Relaxed structures from a DFT study of cleavage through a sheet of Mg on Si sites in the (111) plane of Si (Fd-3m); 1.95 Mg per nm² or 1 per 4 primitive cells of the plane, neutral cell, cut between atomic planes 2.36 Å apart

They can include metastable forms, forms that only their symmetry keeps from distorting, and reference structures, such as a clean host or a free molecule. Many lattices were held, and may come from another functional. Learned potentials proposed many of the starting structures, and made any amorphous part.

A slab (1 Mg and 47 Si atoms), relaxed in r2SCAN with the first 16 atoms held:
48
Lattice="7.6933 0 0 3.8467 6.6626 0 0 0 29" pbc="T T F"
Si -0.001 0 12.532
Si 3.846 0 12.532
Si 1.923 3.331 12.532
Si 5.769 3.331 12.532
Si 1.923 1.11 13.317
Si 5.769 1.11 13.317
Si 3.846 4.442 13.317
Si 7.693 4.442 13.317
Si 1.923 1.11 15.672
Si 5.769 1.11 15.672
Si 3.846 4.442 15.672
Si 7.693 4.442 15.672
Si 3.846 2.221 16.458
Si 7.693 2.221 16.458
Si 5.769 5.552 16.458
Si 9.616 5.552 16.458
Si 3.846 1.14 5.852
Si 7.693 1.14 5.852
Si 1.923 0.013 6.336
Si 5.769 0.014 6.337
Si 5.769 4.5 7.117
Si 9.616 4.5 7.119
Si 3.846 3.111 7.168
Si 7.693 3.111 7.168
Si 5.769 5.483 9.334
Si 9.616 5.48 9.338
Si 3.847 2.283 9.402
Si 7.692 2.283 9.402
Si 3.846 6.653 10.077
Si 7.693 6.653 10.077
Si 1.923 3.314 10.249
Si 5.769 3.319 10.25
Si 9.616 5.596 18.735
Si 5.769 5.561 18.798
Si 3.805 2.259 18.872
Si 7.734 2.259 18.872
Si 7.698 6.656 19.566
Si 11.534 6.656 19.566
Si 5.769 3.319 19.663
Si 9.616 3.458 19.68
Si 3.653 5.951 21.826
Si 7.886 5.951 21.826
Si 9.616 4.293 21.932
Si 5.769 2.637 22.025
Si 5.769 4.9 22.089
Si 4.471 1.142 23.275
Si 7.067 1.142 23.275
Mg 1.923 2.174 23.508

A slab (1 Mg and 47 Si atoms), relaxed in r2SCAN with the first 16 atoms held:
48
Lattice="7.6933 0 0 3.8467 6.6626 0 0 0 29" pbc="T T F"
Si 0 0 12.532
Si 3.847 0 12.532
Si 1.923 3.331 12.532
Si 5.77 3.331 12.532
Si 1.923 1.11 13.317
Si 5.77 1.11 13.317
Si 3.847 4.442 13.317
Si 7.693 4.442 13.317
Si 1.923 1.11 15.672
Si 5.77 1.11 15.672
Si 3.847 4.442 15.672
Si 7.693 4.442 15.672
Si 3.847 2.221 16.458
Si 7.693 2.221 16.458
Si 5.77 5.552 16.458
Si 9.617 5.552 16.458
Si 3.847 1.143 5.85
Si 7.694 1.143 5.853
Si 1.924 0.016 6.336
Si 5.77 0.016 6.336
Si 5.77 4.502 7.117
Si 9.617 4.502 7.118
Si 3.847 3.113 7.167
Si 7.694 3.114 7.169
Si 5.77 5.482 9.335
Si 9.617 5.481 9.336
Si 3.847 2.283 9.402
Si 7.693 2.284 9.404
Si 3.847 6.653 10.076
Si 7.693 6.652 10.076
Si 1.924 3.317 10.25
Si 5.77 3.318 10.25
Si 3.83 2.229 18.827
Si 5.772 5.546 18.772
Si 9.609 5.543 18.774
Si 7.681 2.154 18.9
Si 5.759 3.35 19.604
Si 9.594 3.343 19.586
Si 7.687 6.647 19.623
Si 3.85 6.538 19.662
Si 9.742 4.049 21.822
Si 5.666 4.028 21.901
Si 3.779 5.624 21.902
Si 3.846 0.706 21.964
Si 7.744 5.116 21.983
Si 5.88 1.725 22.5
Mg 1.711 1.805 22.987
Si 7.357 0.52 23.697

A slab (1 Mg and 47 Si atoms), relaxed in r2SCAN with the first 16 atoms held:
48
Lattice="7.6933 0 0 3.8467 6.6626 0 0 0 29" pbc="T T F"
Si 3.845 0 12.532
Si 7.692 0 12.532
Si 5.769 3.331 12.532
Si 9.615 3.331 12.532
Si 1.922 1.11 13.317
Si 5.769 1.11 13.317
Si 3.845 4.442 13.317
Si 7.692 4.442 13.317
Si 1.922 1.11 15.672
Si 5.769 1.11 15.672
Si 3.845 4.442 15.672
Si 7.692 4.442 15.672
Si 3.845 2.221 16.458
Si 7.692 2.221 16.458
Si 5.769 5.552 16.458
Si 9.615 5.552 16.458
Si 3.846 1.144 5.849
Si 7.692 1.144 5.849
Si 1.922 0.021 6.342
Si 5.769 0.02 6.342
Si 5.769 4.505 7.122
Si 9.615 4.504 7.119
Si 3.846 3.114 7.169
Si 7.692 3.114 7.169
Si 5.769 5.48 9.34
Si 9.615 5.482 9.335
Si 3.845 2.283 9.403
Si 7.693 2.283 9.403
Si 3.845 6.652 10.078
Si 7.693 6.652 10.078
Si 1.922 3.319 10.25
Si 5.769 3.315 10.25
Si 3.801 2.262 18.806
Si 7.737 2.262 18.806
Si 5.769 5.569 18.843
Si 9.615 5.565 18.809
Si 5.769 3.321 19.506
Si 3.862 0.047 19.587
Si 7.675 0.047 19.587
Si 9.615 3.384 19.746
Si 5.769 3.338 21.837
Si 8.278 6.636 21.872
Si 10.953 6.636 21.872
Si 1.922 3.011 22.226
Si 3.733 4.423 22.189
Si 7.805 4.423 22.189
Mg 1.922 0.418 22.549
Si 5.769 1.393 23.227

A slab (1 Mg and 47 Si atoms), relaxed in r2SCAN with the first 16 atoms held:
48
Lattice="7.6933 0 0 3.8467 6.6626 0 0 0 29" pbc="T T F"
Si 0 0 12.532
Si 3.847 0 12.532
Si 1.923 3.331 12.532
Si 5.77 3.331 12.532
Si 1.923 1.11 13.317
Si 5.77 1.11 13.317
Si 3.847 4.442 13.317
Si 7.693 4.442 13.317
Si 1.923 1.11 15.672
Si 5.77 1.11 15.672
Si 3.847 4.442 15.672
Si 7.693 4.442 15.672
Si 3.847 2.221 16.458
Si 7.693 2.221 16.458
Si 5.77 5.552 16.458
Si 9.617 5.552 16.458
Si 7.693 1.142 5.85
Si 3.847 1.141 5.853
Si 1.923 0.015 6.334
Si 5.771 0.014 6.336
Si 5.77 4.501 7.118
Si 9.617 4.501 7.119
Si 3.847 3.113 7.169
Si 7.693 3.113 7.168
Si 5.77 5.482 9.335
Si 9.616 5.481 9.337
Si 3.848 2.283 9.403
Si 7.694 2.282 9.402
Si 3.847 6.652 10.077
Si 7.693 6.653 10.078
Si 1.924 3.315 10.25
Si 5.771 3.318 10.249
Si 3.808 2.2 18.822
Si 7.69 2.226 18.778
Si 5.772 5.55 18.776
Si 9.688 5.596 18.896
Si 5.758 3.327 19.577
Si 9.584 3.344 19.58
Si 7.685 6.63 19.581
Si 0.119 0.07 19.691
Si 0.935 0.543 21.926
Si 9.199 2.867 21.867
Si 5.302 3.065 21.922
Si 7.08 6.539 21.868
Si 7.27 4.201 22.179
Si 4.676 1.215 23.23
Si 3.387 3.448 23.23
Mg 10.65 6.152 23.502

A periodic cell of the crystal with a sheet of the guest (1 Mg and 47 Si atoms), relaxed in r2SCAN with its height free:
48
Lattice="7.6933 0 0 3.8467 6.6626 0 0 0 19.0284" pbc="T T T"
Si 5.773 1.113 1.209
Si 3.853 4.438 1.209
Si 7.693 4.437 1.211
Si 1.926 1.109 1.414
Si 3.861 2.225 2.049
Si 7.684 2.226 2.049
Si 5.773 5.536 2.048
Si 9.62 5.551 1.989
Si 3.877 2.235 4.403
Si 7.671 2.233 4.403
Si 5.773 5.52 4.402
Si 9.62 5.55 4.362
Si 1.927 3.329 5.155
Si 5.774 3.329 5.23
Si 3.851 6.66 5.156
Si 7.696 6.661 5.155
Si 1.927 3.33 7.521
Si 3.85 6.66 7.522
Si 7.698 6.66 7.521
Si 5.775 3.33 7.56
Si 1.928 1.109 8.315
Si 5.773 1.108 8.315
Si 3.851 4.44 8.313
Si 7.698 4.44 8.315
Si 1.928 1.108 10.684
Si 5.775 1.116 10.667
Si 3.858 4.437 10.667
Si 7.693 4.438 10.668
Si 9.623 5.551 11.403
Si 3.853 2.221 11.474
Si 7.696 2.221 11.473
Si 5.775 5.547 11.474
Si 9.624 5.551 13.727
Si 3.855 2.222 13.842
Si 7.694 2.221 13.84
Si 5.774 5.546 13.841
Si 5.775 3.33 14.65
Si 9.62 3.365 14.591
Si 7.729 6.642 14.59
Si 11.516 6.645 14.594
Si 9.617 3.492 16.918
Si 7.844 6.574 16.915
Si 11.423 6.592 16.923
Si 5.77 3.329 17.018
Mg 1.951 1.114 17.941
Si 5.777 1.119 17.855
Si 3.858 4.438 17.854
Si 7.683 4.432 17.858
